Relaxed structures: P63mc ZnS(10-10) on F-43m AlAs(110)

3 cells of ZnS(10-10) on 6 of AlAs(110), with [1-210] along [001]; the film is strained by −0.5% and −3.2% in the plane and +1.5% along its normal. The learned potential PET-MAD placed the film on the substrate, for up to three pairs of terminations. DFT then relaxed up to 6 Å on each side of the interface, with the rest of the substrate held and the rest of the film rigid, and the same atoms of each slab alone.

The strained slab of P63mc ZnS(10-10) alone (72 S and 72 Zn atoms), relaxed in r2SCAN+rVV10:
144
Lattice="0 11.3344 0 -12.0219 0 0 0 0 33.6" pbc="T T F"
S -4.559 1.389 7.097
S -4.559 5.167 7.097
S -4.559 8.945 7.097
Zn -2.542 1.391 7.843
Zn -2.542 5.169 7.843
Zn -2.542 8.947 7.843
Zn -5.327 3.278 8.192
Zn -5.327 7.056 8.192
Zn -5.327 10.834 8.192
S -7.583 3.277 8.338
S -7.583 7.055 8.338
S -7.583 10.833 8.338
S -1.405 3.28 8.424
S -1.405 7.058 8.424
S -1.405 10.836 8.424
Zn -11.276 3.284 9.01
Zn -11.276 7.062 9.011
Zn -11.276 10.84 9.01
Zn -7.892 1.388 9.527
Zn -7.892 5.166 9.527
Zn -7.892 8.944 9.527
S -10.331 1.395 9.668
S -10.331 5.173 9.668
S -10.331 8.951 9.668
S -4.478 3.28 10.554
S -4.478 7.058 10.554
S -4.478 10.837 10.554
Zn -2.224 3.279 10.723
Zn -2.224 7.057 10.723
Zn -2.224 10.835 10.723
S -7.4 1.384 11.815
Zn -5.102 1.392 11.759
S -1.403 1.39 11.78
S -7.4 5.162 11.815
Zn -5.102 5.17 11.759
S -1.404 5.168 11.78
S -7.4 8.94 11.815
Zn -5.102 8.948 11.759
S -1.404 8.946 11.78
Zn -11.127 1.399 11.862
Zn -11.127 5.177 11.862
Zn -11.127 8.956 11.862
S -10.401 3.289 12.928
Zn -8.102 3.271 12.919
Zn -8.102 7.049 12.919
S -10.401 7.067 12.928
S -10.401 10.845 12.928
Zn -8.102 10.827 12.919
S -4.391 1.399 13.998
Zn -2.092 1.385 14.008
S -4.391 5.178 13.998
Zn -2.092 5.163 14.008
Zn -2.092 8.941 14.008
S -4.391 8.956 13.998
Zn -11.107 3.292 15.135
S -7.392 3.272 15.128
Zn -5.096 3.291 15.128
S -1.381 3.274 15.137
S -7.392 7.05 15.128
Zn -11.107 7.07 15.135
Zn -5.096 7.069 15.128
S -1.381 7.052 15.137
Zn -11.107 10.848 15.135
S -7.392 10.828 15.128
Zn -5.096 10.847 15.128
S -1.381 10.83 15.137
S -10.401 1.399 16.266
Zn -8.102 1.382 16.257
S -10.401 5.178 16.266
Zn -8.102 5.16 16.257
Zn -8.102 8.938 16.257
S -10.401 8.956 16.266
S -4.391 3.289 17.335
Zn -2.092 3.274 17.346
S -4.391 7.067 17.335
Zn -2.092 7.052 17.346
S -4.391 10.845 17.335
Zn -2.092 10.83 17.346
Zn -11.107 1.403 18.473
S -7.392 1.383 18.466
Zn -5.096 1.402 18.466
S -1.381 1.385 18.475
Zn -11.107 5.181 18.473
S -7.392 5.161 18.466
Zn -5.096 5.18 18.466
S -1.381 5.163 18.475
S -7.392 8.939 18.466
S -1.381 8.941 18.475
Zn -11.107 8.959 18.473
Zn -5.096 8.958 18.466
S -10.401 3.289 19.604
Zn -8.102 3.271 19.595
Zn -8.102 7.049 19.595
S -10.401 7.067 19.604
S -10.401 10.845 19.604
Zn -8.102 10.827 19.595
S -4.391 1.399 20.673
Zn -2.092 1.385 20.683
S -4.391 5.178 20.673
Zn -2.092 5.163 20.683
Zn -2.092 8.941 20.683
S -4.391 8.956 20.673
Zn -5.131 3.288 21.725
Zn -5.131 7.066 21.725
Zn -5.131 10.844 21.725
Zn -11.112 3.283 21.831
S -7.421 3.28 21.826
S -1.39 3.276 21.79
Zn -11.112 7.061 21.831
S -7.421 7.058 21.826
S -1.39 7.054 21.79
Zn -11.112 10.839 21.831
S -7.421 10.836 21.826
S -1.39 10.832 21.79
Zn -8.235 1.391 22.888
Zn -8.235 5.169 22.888
Zn -8.235 8.947 22.888
S -10.498 1.394 23.042
S -10.498 5.172 23.042
S -10.498 8.95 23.042
S -4.324 3.283 23.919
S -4.324 7.061 23.919
S -4.324 10.839 23.919
Zn -1.888 3.285 24.071
Zn -1.888 7.063 24.071
Zn -1.888 10.841 24.071
Zn -5.269 1.394 24.572
Zn -5.269 5.172 24.572
Zn -5.269 8.95 24.572
S -7.412 1.392 25.182
S -7.412 5.17 25.182
S -7.412 8.948 25.182
S -1.575 1.396 25.258
S -1.575 5.174 25.258
S -1.575 8.952 25.258
Zn -11.338 1.398 25.389
Zn -11.338 5.176 25.389
Zn -11.338 8.954 25.389
Zn -8.548 3.281 25.765
Zn -8.548 7.059 25.765
Zn -8.548 10.837 25.765
S -10.57 3.287 26.486
S -10.57 7.065 26.486
S -10.57 10.843 26.486
